Relaxed structures: amorphous In46Zn32Sn22 oxide

A learned potential made each cell by melting and quenching, and DFT then relaxed it at 0 K.

A cell of the glass, with its volume free (In20O61Sn9Zn13), relaxed in r2SCAN+rVV10:
103
Lattice="10.9442 0 0 0 10.9442 0 0 0 10.9442" pbc="T T T"
O 0.842 3.094 0.04
Sn 2.338 1.393 0.317
O 6.685 7.202 0.421
O 4.101 0.4 0.643
Zn 3.289 9.275 0.656
Sn 5.454 3.31 0.793
Zn 8.076 5.788 0.821
O 1.537 10.427 0.758
In 0.848 7.028 0.939
O 3.023 7.334 1.042
O 9.076 8.97 1.055
O 9.823 0.615 1.164
O 4.438 5.015 1.174
O 7.299 4.078 1.316
Zn 10.859 2.216 1.587
O 9.959 6.091 1.567
O 6.499 10.046 1.744
O 1.739 5.248 1.968
Zn 6.374 8.107 2.133
Sn 8.351 10.635 2.197
O 1.82 1.672 2.28
O 5.514 2.263 2.535
Sn 3.524 6.079 2.626
O 3.444 9.659 2.641
In 4.915 0.239 2.718
O 0.534 8.231 2.758
O 10.113 3.293 2.931
In 9.46 7.673 2.868
In 1.404 10.175 2.913
In 8.067 3.276 3.011
Zn 0.101 4.939 3.007
O 7.632 6.748 3.064
O 5.138 7.205 3.408
O 8.184 1.253 3.474
O 8.844 9.458 3.768
O 4.056 4.562 3.919
O 0.369 0.498 4.261
O 2.72 6.864 4.34
O 5.58 10.035 4.349
In 1.9 1.935 4.478
In 5.158 2.952 4.504
O 6.947 4.218 4.531
Sn 6.525 6.173 4.649
In 3.943 8.708 4.563
O 3.863 1.301 4.688
Zn 9.681 1.324 4.711
O 10.576 5.98 4.66
O 1.977 9.394 4.88
O 1.511 3.882 5.035
In 0.884 7.606 5.144
O 9.519 3.333 5.613
Zn 8.511 8.98 5.609
O 6.435 1.818 5.675
In 3.165 5.204 5.701
O 7.646 7.153 6.018
O 5.106 6.069 6.136
Zn 0.844 10.347 6.088
In 5.452 0.027 6.191
Sn 0.062 4.616 6.232
O 10.414 8.886 6.197
O 1.591 1.122 6.6
Sn 7.945 2.629 6.639
O 4.435 9.025 6.637
O 9.327 0.98 6.676
O 1.564 6.12 6.752
O 7.158 9.779 6.775
O 4.005 3.659 7.016
Zn 6.044 8.084 7.122
O 7.369 4.277 7.659
O 10.115 5.416 7.827
O 1.705 8.861 7.758
In 3.039 2.061 7.892
O 0.859 3.439 7.92
In 8.255 6.273 8.047
O 4.474 0.487 8.11
In 0.073 1.424 8.112
In 5.257 5.025 8.097
Zn 10.668 8.709 8.215
Zn 3.399 9.666 8.221
In 8.274 10.716 8.224
O 7.224 1.67 8.284
O 6.275 6.852 8.585
In 1.936 7.02 8.696
O 8.926 8.09 8.788
O 10.253 10.586 8.932
O 1.893 1.043 9.325
O 9.55 2.544 9.253
O 3.664 5.988 9.324
Sn 10.664 4.219 9.523
Sn 7.626 3.14 9.671
O 5.916 4.172 9.895
O 4.307 9.09 9.91
O 7.262 10.118 9.878
In 5.503 0.123 10.071
O 8.767 4.904 10.062
O 1.036 5.635 10.063
Zn 5.074 7.247 10.192
O 0.628 8.215 10.183
Zn 7.885 8.397 10.417
O 3.651 2.859 10.685
O 6.612 1.824 10.905
In 2.68 4.684 10.942
In 10.615 9.978 10.894

A cell of the glass, with its volume free (In20O61Sn9Zn13), relaxed in r2SCAN+rVV10:
103
Lattice="11.0952 0 0 0 11.0952 0 0 0 11.0952" pbc="T T T"
O 10.58 3.176 0.023
Sn 8.732 2.079 0.144
O 9.807 6.369 0.131
O 3.425 8.191 0.079
Zn 0.519 5.207 0.15
Zn 1.549 8.182 0.273
In 7.955 5.464 0.514
O 6.416 7.009 0.509
In 0.005 10.826 0.549
O 6.9 1.111 0.805
Zn 4.446 6.728 0.83
O 1.995 3.957 1.043
O 4.749 4.839 1.014
O 7.902 3.539 1.23
O 8.365 8.961 1.157
O 0.892 6.74 1.44
In 3.241 0.917 1.521
O 9.503 0.825 1.634
Zn 0.581 2.789 1.763
In 9.985 7.687 1.907
O 0.334 9.301 1.941
In 7.668 10.696 2.149
O 1.232 0.971 2.24
Zn 6.341 2.692 2.221
Zn 7.041 7.76 2.203
O 4.361 2.431 2.33
O 8.333 6.355 2.517
In 3.555 4.386 2.63
O 3.554 6.91 2.675
O 3.33 10.35 2.743
O 6.291 9.188 3.197
O 10.555 3.008 3.333
Sn 1.596 6.807 3.286
In 1.355 10.302 3.441
O 7.26 1.279 3.475
In 4.264 8.729 3.514
O 1.589 4.851 3.601
In 9.63 1.15 3.813
Zn 8.304 4.967 3.813
O 6.784 3.893 3.911
O 10.794 7.118 3.928
O 8.943 10.233 3.859
O 2.001 8.486 4.337
O 4.196 4.804 4.52
Sn 0.226 4.033 4.874
Zn 7.545 9.504 4.88
O 0.131 11.092 4.949
Sn 6.962 2.372 5.16
O 9.576 5.031 5.226
Zn 3.497 3.309 5.448
O 9.093 2.219 5.54
O 1.651 2.754 5.509
O 4.271 8.07 5.462
O 4.922 1.991 5.732
O 3.036 10.612 5.81
Sn 10.378 6.823 5.95
O 8.866 8.226 5.896
In 4.638 6.087 6.033
Zn 10.098 9.826 6.075
In 1.481 0.869 6.221
O 0.862 5.432 6.255
O 6.366 9.344 6.326
Sn 2.478 8.647 6.374
O 7.046 0.817 6.514
In 5.11 10.94 6.497
O 0.448 8.443 6.664
O 6.463 6.076 7.001
O 7.263 3.357 7.105
O 3.909 4.288 7.192
O 3.019 6.92 7.344
Sn 8.64 1.668 7.497
In 7.393 7.939 7.472
O 9.573 10.999 7.513
O 9.613 6.291 7.748
In 5.28 2.812 7.766
Zn 8.729 4.593 7.945
In 2.025 5.18 8.047
O 1.315 0.916 8.194
O 10.076 2.973 8.174
O 3.018 9.438 8.218
O 4.699 0.772 8.329
In 5.933 5.646 9.047
O 5.844 7.776 9.023
O 8.616 8.437 9.13
In 3.753 7.78 9.204
Zn 8.907 10.361 9.23
In 2.861 0.059 9.338
O 1.917 3.474 9.259
O 7.706 1.856 9.398
In 10.398 7.392 9.416
Sn 0.373 2.188 9.488
O 7.713 4.94 9.603
O 3.943 5.648 9.58
O 1.069 6.25 9.621
O 6.984 10.339 9.792
O 5.165 2.855 9.87
O 9.978 0.749 10.133
Sn 5.945 0.888 10.111
O 0.246 9.121 10.308
Zn 7.084 8.547 10.512
In 3.522 3.871 10.673
O 1.589 0.973 10.774
O 4.236 0.19 10.941
